Relaxed structures from a DFT study of an adatom of Y on free-standing monolayer 2H-WS2

They can include metastable forms and reference structures, such as a clean host or a free molecule. Learned potentials proposed many of the starting structures, and made any amorphous part.

A slab (S72W36Y, charge +2, net moment 1 μB), relaxed in r2SCAN+rVV10:
109
Lattice="19.0199 0 0 -9.5099 16.4717 0 0 0 19" pbc="T T F"
S 0.003 1.824 7.016
S 3.172 1.827 7.007
S 6.341 1.83 6.997
S 9.511 1.83 6.999
S 12.679 1.826 7.01
S 15.847 1.824 7.019
S -1.585 4.568 7.003
S 1.588 4.573 6.998
S 4.758 4.574 6.997
S 7.926 4.575 6.998
S 11.093 4.574 6.999
S 14.263 4.572 7.001
S -3.172 7.32 6.996
S 0.002 7.32 6.995
S 3.174 7.32 6.999
S 6.345 7.32 7.008
S 9.507 7.321 7.009
S 12.677 7.32 7.001
S -4.761 10.07 7.004
S -1.584 10.068 6.996
S 1.592 10.07 7.003
S 4.765 10.066 7.018
S 7.925 10.064 7.024
S 11.09 10.066 7.018
S -6.344 12.816 7.017
S -3.171 12.814 7
S 0.002 12.815 7.001
S 3.175 12.819 7.02
S -7.921 15.558 7.02
S -4.756 15.559 7.007
S -1.584 15.559 6.999
S 1.588 15.56 7.01
S 4.754 15.556 7.028
S 6.342 12.813 7.057
S 9.504 12.815 7.057
S 7.925 15.551 7.057
W 0.026 0.004 8.594
W 3.178 0.004 8.582
W 6.343 0.003 8.565
W 9.507 0.003 8.566
W 12.672 0.005 8.585
W 15.832 0.012 8.599
W -1.585 2.745 8.577
W 1.592 2.75 8.57
W 4.76 2.746 8.564
W 7.925 2.745 8.562
W 11.091 2.746 8.567
W 14.259 2.749 8.574
W -3.171 5.491 8.562
W 0.002 5.49 8.561
W 3.173 5.489 8.561
W 6.342 5.486 8.565
W 9.509 5.486 8.566
W 12.678 5.489 8.564
W -4.755 8.235 8.563
W -1.584 8.236 8.558
W 1.587 8.234 8.561
W 4.755 8.227 8.572
W 7.926 8.226 8.583
W 11.096 8.228 8.573
W -6.341 10.981 8.577
W -3.169 10.982 8.562
W 0 10.982 8.562
W 3.171 10.981 8.577
W 6.344 10.957 8.598
W 9.509 10.959 8.597
W -7.909 13.745 8.595
W -4.748 13.73 8.571
W -1.585 13.729 8.563
W 1.578 13.73 8.574
W 4.736 13.738 8.601
W 7.924 13.726 8.618
S 3.181 1.842 10.135
S 6.344 1.832 10.128
S 9.506 1.833 10.129
S 12.669 1.842 10.139
S 0.013 1.852 10.141
S 15.841 1.856 10.147
S -1.583 4.584 10.129
S 1.588 4.583 10.128
S 4.756 4.574 10.127
S 7.925 4.57 10.129
S 11.094 4.575 10.129
S 14.263 4.584 10.13
S -3.167 7.322 10.124
S -0.001 7.322 10.122
S 3.165 7.313 10.128
S 6.336 7.305 10.137
S 9.515 7.305 10.137
S 12.686 7.315 10.13
S 4.74 10.043 10.144
S 11.111 10.046 10.146
S -4.747 10.062 10.129
S -1.584 10.064 10.123
S 1.578 10.061 10.129
S -6.316 12.811 10.143
S -3.162 12.809 10.129
S -0.009 12.809 10.129
S 3.142 12.807 10.146
S -4.74 15.56 10.136
S -1.585 15.558 10.128
S 1.569 15.56 10.139
S 7.928 10.041 10.162
S 6.294 12.782 10.166
S 9.549 12.79 10.174
S -7.904 15.568 10.162
S 4.735 15.571 10.163
S 7.928 15.606 10.171
Y 7.957 13.741 12.005

A slab (S72W36Y, charge +2, net moment 3 μB), relaxed in r2SCAN+rVV10:
109
Lattice="19.0199 0 0 -9.5099 16.4717 0 0 0 19" pbc="T T F"
S 0.002 1.833 7.001
S 3.172 1.825 6.998
S 6.338 1.829 6.991
S 9.511 1.833 6.991
S 12.684 1.825 6.996
S 15.847 1.83 6.999
S -1.581 4.569 6.995
S 1.584 4.572 6.992
S 4.757 4.577 6.992
S 7.928 4.574 6.991
S 11.092 4.573 6.991
S 14.265 4.576 6.993
S -3.173 7.319 6.99
S 0.002 7.323 6.99
S 3.176 7.319 6.992
S 6.341 7.322 6.997
S 9.508 7.326 6.996
S 12.681 7.319 6.992
S -4.759 10.072 6.995
S -1.581 10.066 6.99
S 1.588 10.068 6.996
S 4.756 10.068 6.999
S 7.928 10.063 6.999
S 11.093 10.063 6.999
S -6.336 12.811 7.001
S -3.172 12.812 6.992
S 0.002 12.816 6.992
S 3.172 12.811 6.999
S 6.34 12.811 7.028
S 9.511 12.814 7.026
S -7.925 15.556 6.999
S -4.758 15.561 6.998
S -1.582 15.557 6.992
S 1.587 15.557 6.998
S 4.755 15.559 7
S 7.928 15.555 7.027
W 0.018 0.01 8.572
W 6.347 -0.001 8.556
W 9.51 0.008 8.556
W 12.676 -0.001 8.567
W 15.837 0.006 8.571
W 1.594 2.746 8.56
W 7.92 2.742 8.554
W 11.1 2.742 8.556
W 17.431 2.74 8.563
W 4.758 2.751 8.556
W 14.262 2.753 8.56
W -3.164 5.488 8.555
W 0.002 5.498 8.555
W 3.167 5.487 8.555
W 6.348 5.486 8.556
W 9.51 5.495 8.556
W 12.674 5.486 8.554
W -4.754 8.242 8.554
W -1.591 8.232 8.552
W 1.593 8.231 8.555
W 4.755 8.238 8.559
W 7.922 8.232 8.567
W 11.101 8.229 8.559
W -3.162 10.979 8.555
W 0 10.99 8.555
W 3.169 10.98 8.563
W 6.347 10.961 8.571
W 9.509 10.967 8.571
W 12.674 10.979 8.563
W -7.907 13.736 8.572
W -4.749 13.733 8.56
W -1.59 13.725 8.555
W 1.587 13.724 8.56
W 4.741 13.742 8.572
W 7.925 13.726 8.581
W -6.343 16.469 8.568
S 0.009 1.846 10.13
S 3.178 1.834 10.124
S 6.341 1.83 10.119
S 9.509 1.835 10.119
S 12.678 1.835 10.124
S 15.84 1.842 10.13
S -1.582 4.578 10.119
S 1.585 4.579 10.12
S 4.757 4.578 10.118
S 7.929 4.572 10.118
S 11.092 4.574 10.118
S 14.264 4.583 10.118
S -3.171 7.32 10.117
S 0 7.325 10.117
S 3.171 7.316 10.119
S 6.336 7.313 10.123
S 9.514 7.317 10.124
S 12.686 7.316 10.118
S -4.751 10.067 10.119
S -1.582 10.063 10.116
S 1.581 10.063 10.118
S 4.749 10.055 10.13
S 7.928 10.059 10.14
S 11.1 10.051 10.129
S -6.322 12.81 10.129
S -3.167 12.809 10.12
S -0.003 12.814 10.119
S 3.158 12.811 10.13
S -7.921 15.558 10.142
S -4.747 15.56 10.124
S -1.582 15.556 10.118
S 1.577 15.556 10.123
S 4.751 15.562 10.14
S 6.321 12.8 10.159
S 9.532 12.802 10.157
S 7.928 15.58 10.158
Y 7.926 13.727 12.01

A slab (S72W36Y, net moment 3 μB), relaxed in r2SCAN+rVV10:
109
Lattice="19.0199 0 0 -9.5099 16.4717 0 0 0 19" pbc="T T F"
S 0 1.821 6.988
S 3.173 1.831 6.961
S 6.339 1.831 6.965
S 9.51 1.83 6.962
S 12.682 1.831 6.965
S 15.848 1.831 6.96
S -1.586 4.575 6.967
S 1.587 4.575 6.967
S 4.756 4.573 6.965
S 7.926 4.576 6.961
S 11.095 4.575 6.961
S 14.265 4.573 6.965
S -3.169 7.32 6.964
S 0.001 7.316 6.968
S 3.17 7.32 6.964
S 6.341 7.32 6.962
S 9.511 7.32 6.961
S 12.68 7.32 6.962
S -4.754 10.066 6.964
S -1.584 10.066 6.964
S 1.585 10.066 6.964
S 4.756 10.066 6.964
S 7.928 10.066 6.965
S 11.094 10.066 6.965
S -6.34 12.81 6.967
S -3.174 12.813 6.968
S 0 12.811 6.964
S 3.175 12.813 6.968
S 6.342 12.809 6.967
S 9.511 12.809 6.961
S -7.932 15.561 6.989
S -4.754 15.558 6.967
S -1.585 15.556 6.964
S 1.585 15.556 6.964
S 4.754 15.558 6.966
S 7.933 15.561 6.988
W 3.179 0.013 8.532
W 6.344 0.001 8.528
W 9.51 0 8.526
W 12.677 0.001 8.528
W 15.842 0.012 8.532
W 1.601 2.746 8.532
W 4.755 2.745 8.53
W 7.927 2.747 8.526
W 11.094 2.747 8.525
W 14.266 2.745 8.53
W 17.42 2.746 8.532
W -3.173 5.492 8.528
W 0 5.484 8.531
W 3.174 5.492 8.528
W 6.343 5.491 8.526
W 9.51 5.49 8.524
W 12.678 5.49 8.525
W -4.755 8.235 8.526
W -1.585 8.236 8.528
W 1.586 8.236 8.528
W 4.756 8.235 8.526
W 7.926 8.234 8.525
W 11.095 8.234 8.525
W -6.339 10.977 8.528
W -3.169 10.98 8.528
W 0.001 10.981 8.528
W 3.17 10.98 8.528
W 6.34 10.977 8.528
W 9.511 10.982 8.53
W -4.759 13.729 8.532
W -1.584 13.726 8.528
W 1.585 13.726 8.528
W 4.76 13.729 8.531
W 7.932 13.712 8.532
W 11.089 13.712 8.532
W 0 0 8.557
S 3.174 1.832 10.108
S 6.344 1.832 10.091
S 9.51 1.831 10.089
S 12.676 1.832 10.091
S 15.847 1.832 10.108
S 0 1.853 10.132
S -1.592 4.582 10.096
S 1.593 4.582 10.096
S 4.759 4.578 10.091
S 7.927 4.576 10.088
S 11.094 4.576 10.088
S 14.262 4.577 10.091
S -3.171 7.322 10.09
S 0.001 7.319 10.09
S 3.172 7.322 10.09
S 6.342 7.32 10.089
S 9.511 7.319 10.088
S 12.679 7.32 10.089
S -4.754 10.064 10.09
S -1.584 10.066 10.091
S 1.585 10.066 10.091
S 4.755 10.064 10.09
S 7.925 10.061 10.091
S 11.096 10.061 10.091
S -6.337 12.801 10.096
S -3.17 12.811 10.09
S 0.001 12.81 10.091
S 3.171 12.811 10.09
S 6.339 12.801 10.096
S 9.511 12.807 10.108
S -7.904 15.545 10.132
S 7.905 15.545 10.132
S -4.745 15.56 10.096
S -1.582 15.557 10.09
S 1.583 15.557 10.09
S 4.746 15.56 10.096
Y 0.001 -0.001 12.04

A slab (S72W36Y, net moment 1 μB), relaxed in r2SCAN+rVV10:
109
Lattice="19.0199 0 0 -9.5099 16.4717 0 0 0 19" pbc="T T F"
S -0.002 1.831 6.96
S 3.17 1.83 6.955
S 6.342 1.832 6.959
S 9.508 1.83 6.957
S 12.68 1.818 6.987
S 15.853 1.83 6.957
S -1.584 4.573 6.96
S 1.586 4.575 6.956
S 4.755 4.575 6.955
S 7.925 4.573 6.959
S 11.094 4.572 6.964
S 14.266 4.572 6.965
S -3.17 7.319 6.959
S 0 7.32 6.957
S 3.17 7.32 6.957
S 6.34 7.32 6.957
S 9.51 7.32 6.958
S 12.68 7.315 6.962
S -4.755 10.065 6.958
S -1.584 10.066 6.96
S 1.588 10.066 6.963
S 4.752 10.066 6.963
S 7.924 10.066 6.96
S 11.095 10.065 6.958
S -6.34 12.811 6.958
S -3.164 12.814 6.963
S 0.003 12.809 6.965
S 3.17 12.811 6.965
S 6.337 12.81 6.965
S 9.504 12.814 6.963
S -7.926 15.556 6.957
S -4.754 15.556 6.957
S -1.582 15.56 6.964
S 1.598 15.559 6.989
S 4.742 15.559 6.989
S 7.922 15.559 6.963
W 0.003 0.001 8.522
W 3.17 0.001 8.519
W 6.337 0.002 8.522
W 9.504 0.013 8.53
W 15.855 0.013 8.529
W -1.585 2.745 8.525
W 1.587 2.746 8.519
W 4.753 2.746 8.519
W 7.925 2.745 8.525
W 11.08 2.742 8.53
W 14.281 2.741 8.53
W -3.166 5.492 8.523
W 0.002 5.49 8.52
W 3.17 5.49 8.519
W 6.338 5.491 8.52
W 9.507 5.492 8.523
W 12.68 5.486 8.528
W -4.754 8.236 8.522
W -1.585 8.234 8.521
W 1.586 8.232 8.522
W 4.754 8.232 8.521
W 7.925 8.235 8.521
W 11.095 8.236 8.522
W -6.34 10.981 8.521
W -3.17 10.98 8.522
W 0 10.976 8.526
W 3.17 10.98 8.529
W 6.34 10.976 8.526
W 9.51 10.981 8.522
W -7.924 13.726 8.521
W -4.755 13.726 8.521
W -1.579 13.729 8.528
W 1.588 13.71 8.537
W 4.752 13.711 8.537
W 7.919 13.729 8.528
W 12.68 0.003 8.561
S 0.005 1.832 10.085
S 3.17 1.831 10.083
S 6.335 1.832 10.085
S 9.503 1.833 10.106
S 15.857 1.833 10.106
S 12.68 1.858 10.14
S -1.58 4.578 10.086
S 1.587 4.575 10.083
S 4.753 4.575 10.082
S 7.92 4.578 10.086
S 11.087 4.582 10.091
S 14.273 4.581 10.091
S -3.169 7.322 10.085
S 0 7.319 10.085
S 3.17 7.317 10.084
S 6.34 7.319 10.084
S 9.509 7.322 10.085
S 12.68 7.321 10.085
S -4.756 10.066 10.085
S -1.587 10.062 10.086
S 1.585 10.058 10.089
S 4.755 10.058 10.089
S 7.927 10.063 10.085
S 11.096 10.066 10.085
S -6.34 12.81 10.084
S -3.171 12.812 10.085
S -0.008 12.797 10.097
S 3.17 12.802 10.11
S 6.348 12.798 10.097
S 9.511 12.812 10.085
S 1.564 15.535 10.129
S 4.776 15.535 10.13
S -7.923 15.557 10.084
S -4.757 15.557 10.084
S -1.595 15.56 10.092
S 7.935 15.56 10.092
Y 12.681 0.021 12.045

A slab (S72W36Y, net moment 3 μB), relaxed in r2SCAN+rVV10:
109
Lattice="19.0199 0 0 -9.5099 16.4717 0 0 0 19" pbc="T T F"
S -0.006 1.812 7.101
S 3.164 1.832 7.074
S 6.338 1.831 7.06
S 9.513 1.831 7.06
S 12.686 1.832 7.074
S 15.856 1.812 7.101
S -1.585 4.57 7.09
S 1.583 4.577 7.084
S 4.75 4.579 7.074
S 7.926 4.579 7.069
S 11.1 4.58 7.074
S 14.268 4.577 7.084
S -3.174 7.323 7.091
S 0.005 7.323 7.09
S 3.183 7.335 7.101
S 6.335 7.326 7.1
S 9.516 7.326 7.1
S 12.668 7.335 7.102
S -4.773 10.07 7.102
S -1.585 10.063 7.084
S 1.604 10.07 7.101
S -6.341 12.804 7.1
S -3.171 12.805 7.074
S 0.002 12.805 7.074
S 3.172 12.804 7.1
S -7.932 15.559 7.1
S -4.757 15.555 7.069
S -1.585 15.554 7.06
S 1.588 15.555 7.069
S 4.763 15.559 7.1
S 4.804 10.094 7.17
S 7.925 10.085 7.198
S 11.047 10.094 7.17
S 6.356 12.802 7.197
S 9.494 12.802 7.198
S 7.925 15.501 7.17
W 3.18 0.008 8.642
W 6.344 0.002 8.624
W 9.507 0.002 8.624
W 12.67 0.008 8.642
W 1.586 2.746 8.647
W 4.757 2.745 8.63
W 7.925 2.741 8.623
W 11.094 2.745 8.63
W 14.265 2.746 8.648
W 3.17 5.489 8.647
W 6.338 5.478 8.642
W 9.512 5.478 8.642
W 12.681 5.489 8.648
W -3.168 10.981 8.648
W -0.001 10.981 8.648
W -4.742 13.731 8.642
W -1.585 13.728 8.63
W 1.573 13.731 8.642
W 0.01 -0.001 8.685
W 15.841 -0.001 8.685
W -1.585 2.744 8.661
W -3.17 5.49 8.65
W 0 5.49 8.65
W -4.756 8.236 8.661
W -1.585 8.236 8.65
W 1.587 8.236 8.66
W 4.761 8.228 8.685
W 7.925 8.189 8.668
W 11.09 8.228 8.685
W -6.336 10.99 8.685
W 3.167 10.989 8.685
W -7.884 13.75 8.668
W 4.715 13.75 8.668
W 6.364 10.995 8.781
W 9.487 10.995 8.781
W 7.925 13.699 8.781
S 0.008 1.845 10.226
S 3.181 1.837 10.203
S 6.345 1.828 10.188
S 9.506 1.828 10.188
S 12.669 1.837 10.203
S 15.843 1.845 10.227
S -1.584 4.579 10.216
S 1.587 4.575 10.211
S 4.755 4.562 10.202
S 7.925 4.555 10.198
S 11.096 4.562 10.203
S 14.264 4.575 10.211
S -3.166 7.319 10.216
S -0.003 7.319 10.216
S 3.162 7.307 10.226
S 6.332 7.273 10.234
S 9.518 7.273 10.234
S 12.689 7.307 10.227
S -4.738 10.065 10.227
S -1.585 10.067 10.211
S 1.569 10.065 10.227
S -6.295 12.828 10.234
S -3.158 12.817 10.203
S -0.011 12.817 10.203
S 3.125 12.828 10.234
S -7.888 15.587 10.234
S -4.737 15.567 10.198
S -1.585 15.561 10.188
S 1.568 15.567 10.198
S 4.718 15.587 10.234
S 4.726 10.049 10.277
S 11.125 10.049 10.278
S 7.926 15.591 10.278
S 7.925 9.906 10.384
S 6.202 12.891 10.385
S 9.649 12.891 10.384
Y 7.926 11.896 11.94

A slab (S72W36Y, charge +1, net moment 2 μB), relaxed in r2SCAN+rVV10:
109
Lattice="19.0199 0 0 -9.5099 16.4717 0 0 0 19" pbc="T T F"
S 0.001 1.828 7.024
S 3.175 1.827 7.003
S 6.339 1.83 7.001
S 9.51 1.83 6.996
S 12.681 1.83 7
S 15.846 1.827 7.002
S -1.588 4.58 6.994
S 1.589 4.58 6.994
S 4.757 4.571 6.998
S 7.926 4.573 6.993
S 11.095 4.573 6.993
S 14.264 4.571 6.997
S -3.171 7.321 6.991
S 0.001 7.319 6.993
S 3.172 7.321 6.991
S 6.342 7.318 6.99
S 9.511 7.318 6.99
S 12.679 7.318 6.99
S -4.755 10.066 6.991
S -1.585 10.067 6.991
S 1.586 10.067 6.99
S 4.756 10.065 6.99
S 7.927 10.064 6.993
S 11.094 10.064 6.993
S -6.34 12.81 6.999
S -3.173 12.815 6.997
S 0 12.814 6.994
S 3.174 12.815 6.997
S 6.341 12.81 6.998
S 9.511 12.805 6.991
S -7.924 15.562 7.024
S -4.754 15.559 7.006
S -1.585 15.558 6.997
S 1.586 15.558 6.997
S 4.755 15.559 7.005
S 7.925 15.562 7.024
W 3.183 0.01 8.58
W 6.345 0.002 8.565
W 9.51 0.001 8.56
W 12.676 0.002 8.565
W 15.838 0.01 8.58
W 4.758 2.745 8.568
W 7.927 2.746 8.56
W 11.094 2.746 8.56
W 14.263 2.745 8.568
W 1.603 2.759 8.566
W 17.418 2.759 8.565
W -3.173 5.495 8.558
W 0.001 5.49 8.559
W 3.174 5.494 8.558
W 6.343 5.49 8.557
W 9.51 5.489 8.555
W 12.678 5.49 8.556
W -4.756 8.235 8.554
W -1.586 8.237 8.554
W 1.587 8.237 8.554
W 4.757 8.235 8.554
W 7.926 8.232 8.554
W 11.095 8.232 8.554
W -3.17 10.98 8.556
W 0.001 10.981 8.554
W 3.171 10.98 8.555
W 6.34 10.975 8.556
W 9.511 10.975 8.561
W 12.681 10.975 8.557
W -4.757 13.727 8.565
W -1.584 13.727 8.559
W 1.585 13.726 8.559
W 4.758 13.726 8.564
W 7.933 13.709 8.562
W 11.087 13.709 8.562
W -9.509 16.47 8.582
S 3.173 1.839 10.141
S 6.347 1.833 10.128
S 9.511 1.831 10.123
S 12.674 1.833 10.128
S 15.848 1.839 10.14
S 0 1.87 10.146
S -1.592 4.593 10.127
S 1.593 4.593 10.127
S 4.76 4.582 10.123
S 7.927 4.578 10.121
S 11.094 4.578 10.121
S 14.261 4.582 10.123
S -3.171 7.326 10.118
S 0.001 7.325 10.117
S 3.172 7.326 10.118
S 6.342 7.32 10.118
S 9.51 7.318 10.118
S 12.679 7.32 10.118
S -4.753 10.062 10.119
S -1.584 10.066 10.118
S 1.585 10.066 10.117
S 4.754 10.062 10.118
S 7.924 10.058 10.119
S 11.097 10.058 10.12
S -6.338 12.798 10.124
S -3.168 12.808 10.122
S 0.001 12.809 10.121
S 3.169 12.808 10.121
S 6.339 12.798 10.124
S 9.51 12.797 10.134
S -4.739 15.554 10.133
S -1.58 15.555 10.124
S 1.581 15.555 10.124
S 4.74 15.554 10.132
S -7.899 15.543 10.15
S 7.9 15.543 10.15
Y -0.001 0.046 12.01

A slab (S72W36Y, charge +1, net moment 2 μB), relaxed in r2SCAN+rVV10:
109
Lattice="19.0199 0 0 -9.5099 16.4717 0 0 0 19" pbc="T T F"
S 3.169 1.824 7.144
S 6.342 1.824 7.144
S 1.582 4.573 7.139
S 4.756 4.572 7.128
S 7.929 4.573 7.14
S -0.005 7.322 7.144
S 3.169 7.321 7.128
S 6.343 7.321 7.128
S 9.516 7.322 7.145
S 1.581 10.069 7.143
S 4.756 10.069 7.139
S 7.93 10.069 7.144
S -0.002 1.821 7.176
S 9.513 1.821 7.177
S 14.265 4.525 7.242
S -1.593 4.577 7.176
S 11.104 4.578 7.177
S -3.175 7.304 7.171
S 12.686 7.304 7.172
S -4.754 10.06 7.158
S -1.586 10.067 7.152
S 11.097 10.067 7.153
S -6.344 12.814 7.158
S -3.165 12.814 7.158
S 0.012 12.824 7.171
S 3.164 12.816 7.176
S 6.347 12.817 7.176
S 9.499 12.824 7.172
S -7.941 15.56 7.172
S -4.754 15.554 7.153
S -1.567 15.56 7.172
S 1.628 15.581 7.242
S 7.882 15.581 7.242
S 12.691 1.823 7.283
S 15.839 1.823 7.283
S 4.755 15.57 7.283
W 3.173 0 8.718
W 6.338 0 8.718
W 1.6 2.75 8.715
W 4.756 2.747 8.7
W 7.912 2.75 8.716
W 0.012 5.5 8.715
W 3.174 5.492 8.693
W 6.337 5.492 8.693
W 9.499 5.5 8.716
W -4.754 8.236 8.73
W -1.583 8.237 8.717
W 1.587 8.234 8.699
W 4.756 8.231 8.693
W 7.924 8.234 8.7
W 11.094 8.237 8.718
W -6.339 10.981 8.718
W -3.169 10.981 8.718
W 0 10.978 8.717
W 3.168 10.966 8.715
W 6.343 10.966 8.715
W 9.511 10.979 8.718
W -7.924 13.726 8.73
W -4.754 13.726 8.718
W -1.585 13.726 8.73
W 0.008 0.004 8.759
W 9.503 0.004 8.759
W -1.535 2.774 8.755
W 11.046 2.774 8.756
W -3.161 5.495 8.759
W 12.672 5.495 8.76
W 1.586 13.716 8.759
W 4.755 13.668 8.755
W 7.925 13.717 8.759
W 12.694 0.008 8.852
W 15.836 0.008 8.852
W 14.265 2.728 8.852
S 0.056 1.843 10.309
S 3.185 1.835 10.273
S 6.325 1.835 10.274
S 9.455 1.843 10.31
S -1.545 4.616 10.309
S 1.606 4.587 10.27
S 4.755 4.58 10.258
S 7.905 4.587 10.271
S 11.056 4.617 10.31
S 14.266 4.616 10.348
S -3.162 7.341 10.299
S 0.013 7.33 10.273
S 3.175 7.318 10.257
S 6.336 7.318 10.258
S 9.498 7.331 10.274
S 12.673 7.341 10.299
S 1.583 10.049 10.273
S 4.756 10.042 10.27
S 7.928 10.05 10.273
S -4.754 10.071 10.284
S -1.584 10.065 10.28
S 11.095 10.066 10.281
S -6.335 12.808 10.284
S -3.174 12.808 10.284
S -0.013 12.794 10.298
S 3.154 12.756 10.309
S 6.356 12.756 10.309
S 9.524 12.794 10.298
S 1.55 15.535 10.348
S 7.961 15.536 10.348
S -7.903 15.552 10.298
S -4.754 15.556 10.281
S -1.606 15.552 10.299
S 12.519 1.923 10.448
S 16.012 1.923 10.447
S 4.755 15.369 10.446
Y 14.266 0.914 11.872

A slab (S72W36Y, charge +1), relaxed in r2SCAN+rVV10:
109
Lattice="19.0199 0 0 -9.5099 16.4717 0 0 0 19" pbc="T T F"
S 3.179 1.824 7.14
S 6.35 1.827 7.146
S 1.593 4.579 7.13
S 4.766 4.577 7.133
S 0 7.331 7.139
S 3.177 7.328 7.132
S 6.349 7.325 7.144
S 1.588 10.075 7.145
S 0.015 1.817 7.161
S 9.528 1.832 7.188
S 15.868 1.841 7.237
S -1.589 4.595 7.161
S 7.937 4.576 7.156
S 11.103 4.571 7.198
S -3.181 7.301 7.174
S 9.518 7.32 7.167
S 12.681 7.299 7.185
S -4.762 10.056 7.166
S -1.591 10.064 7.152
S 4.762 10.074 7.155
S 7.929 10.072 7.167
S 11.091 10.064 7.171
S -6.353 12.81 7.166
S -3.173 12.809 7.156
S 0.006 12.817 7.166
S 3.18 12.825 7.187
S 6.341 12.819 7.197
S 9.492 12.823 7.185
S -7.948 15.557 7.174
S -4.76 15.552 7.152
S -1.577 15.558 7.166
S 1.603 15.567 7.215
S 12.695 1.818 7.285
S 14.26 4.507 7.255
S 4.751 15.574 7.284
S 7.862 15.586 7.255
W 3.169 0.001 8.717
W 6.334 0 8.716
W 4.761 2.748 8.7
W 7.917 2.748 8.724
W -1.517 2.785 8.73
W 1.608 2.755 8.705
W 0.02 5.505 8.704
W 3.179 5.495 8.692
W 6.34 5.493 8.706
W 9.503 5.497 8.738
W -1.584 8.234 8.716
W 1.591 8.239 8.699
W 4.758 8.234 8.705
W 7.925 8.235 8.721
W 11.097 8.235 8.738
W 14.265 8.23 8.739
W -3.173 10.978 8.719
W -0.002 10.975 8.715
W 3.168 10.971 8.723
W 6.342 10.97 8.737
W 9.511 10.982 8.738
W 12.677 10.979 8.73
W -4.758 13.725 8.72
W -1.591 13.722 8.724
W 11.09 13.728 8.739
W 0.005 0.012 8.757
W 15.805 0.076 8.834
W 14.31 2.672 8.835
W 11.064 2.771 8.781
W -3.157 5.489 8.757
W 12.667 5.489 8.77
W 1.576 13.718 8.755
W 4.762 13.684 8.778
W 7.917 13.715 8.769
W 3.132 16.447 8.841
W -0.011 16.467 8.755
S 3.187 1.838 10.269
S 6.326 1.832 10.276
S 9.459 1.833 10.315
S 0.065 1.853 10.297
S -1.532 4.62 10.297
S 1.609 4.589 10.264
S 4.754 4.579 10.262
S 7.905 4.581 10.286
S 11.064 4.613 10.332
S 14.273 4.574 10.338
S -3.159 7.331 10.299
S 0.016 7.33 10.269
S 3.173 7.318 10.261
S 6.335 7.317 10.274
S 9.5 7.33 10.295
S 12.68 7.334 10.315
S 4.75 10.045 10.285
S -4.753 10.069 10.291
S -1.586 10.062 10.279
S 1.58 10.052 10.275
S 7.928 10.052 10.295
S 11.097 10.067 10.299
S -6.336 12.811 10.291
S -3.177 12.807 10.283
S -0.021 12.789 10.293
S 3.147 12.765 10.314
S 6.356 12.764 10.331
S 9.521 12.805 10.315
S -1.614 15.548 10.294
S 1.517 15.516 10.348
S -7.911 15.561 10.3
S -4.759 15.557 10.279
S 7.925 15.565 10.337
S 12.523 1.832 10.452
S 16.086 1.97 10.46
S 4.676 15.415 10.452
Y 14.412 0.993 11.87

A slab (S72W36Y, charge +2, net moment 1 μB), relaxed in HSE06:
109
Lattice="18.9535 0 0 -9.4768 16.4142 0 0 0 19" pbc="T T F"
S 0.003 1.817 7.02
S 3.161 1.821 7.008
S 6.319 1.824 6.999
S 9.478 1.824 7.001
S 12.636 1.82 7.013
S 15.791 1.816 7.024
S -1.58 4.552 7.005
S 1.581 4.557 7
S 4.741 4.558 6.999
S 7.899 4.559 6.999
S 11.055 4.558 7.001
S 14.213 4.556 7.004
S -3.16 7.295 6.998
S 0.002 7.295 6.996
S 3.162 7.295 7
S 6.322 7.295 7.009
S 9.474 7.296 7.01
S 12.633 7.296 7.003
S -4.744 10.035 7.006
S -1.579 10.034 6.998
S 1.586 10.036 7.005
S 4.747 10.032 7.02
S 7.898 10.028 7.026
S 11.05 10.033 7.021
S -6.322 12.771 7.021
S -3.16 12.77 7.002
S 0.003 12.771 7.003
S 3.165 12.775 7.024
S -7.894 15.504 7.024
S -4.74 15.505 7.01
S -1.578 15.505 7.001
S 1.583 15.506 7.013
S 4.74 15.503 7.035
S 6.321 12.769 7.062
S 9.47 12.771 7.06
S 7.897 15.498 7.062
W 0.025 0.006 8.594
W 3.167 0.005 8.58
W 6.321 0.004 8.562
W 9.474 0.003 8.564
W 12.628 0.005 8.584
W 15.779 0.012 8.603
W -1.58 2.736 8.575
W 1.586 2.741 8.568
W 4.743 2.737 8.561
W 7.898 2.736 8.559
W 11.053 2.737 8.564
W 14.21 2.741 8.573
W -3.159 5.472 8.56
W 0.002 5.472 8.558
W 3.161 5.47 8.558
W 6.319 5.467 8.561
W 9.476 5.467 8.563
W 12.634 5.471 8.561
W -4.738 8.207 8.56
W -1.579 8.208 8.555
W 1.58 8.206 8.558
W 4.738 8.199 8.568
W 7.898 8.198 8.58
W 11.058 8.2 8.57
W -6.318 10.943 8.575
W -3.158 10.944 8.56
W 0 10.944 8.56
W 3.159 10.944 8.575
W 6.324 10.919 8.595
W 9.472 10.922 8.596
W -7.882 13.695 8.595
W -4.732 13.682 8.57
W -1.579 13.682 8.561
W 1.573 13.682 8.573
W 4.72 13.688 8.602
W 7.896 13.679 8.619
S 0.013 1.848 10.135
S 3.17 1.837 10.128
S 6.322 1.827 10.121
S 9.472 1.827 10.122
S 12.625 1.837 10.133
S 15.786 1.853 10.142
S -1.578 4.57 10.122
S 1.582 4.569 10.12
S 4.739 4.559 10.119
S 7.897 4.555 10.121
S 11.056 4.56 10.122
S 14.213 4.57 10.123
S -3.156 7.297 10.116
S -0.001 7.297 10.115
S 3.153 7.289 10.12
S 6.313 7.28 10.128
S 9.482 7.28 10.13
S 12.642 7.29 10.122
S -4.73 10.027 10.122
S -1.579 10.029 10.116
S 1.572 10.026 10.122
S 4.723 10.007 10.136
S 11.071 10.011 10.138
S -6.293 12.765 10.137
S -3.151 12.765 10.122
S -0.009 12.765 10.123
S 3.13 12.761 10.142
S -4.723 15.506 10.129
S -1.58 15.504 10.122
S 1.563 15.507 10.133
S 7.9 10.005 10.155
S 6.274 12.735 10.162
S 9.514 12.746 10.168
S -7.874 15.513 10.155
S 4.716 15.516 10.159
S 7.904 15.555 10.164
Y 7.92 13.669 12.004
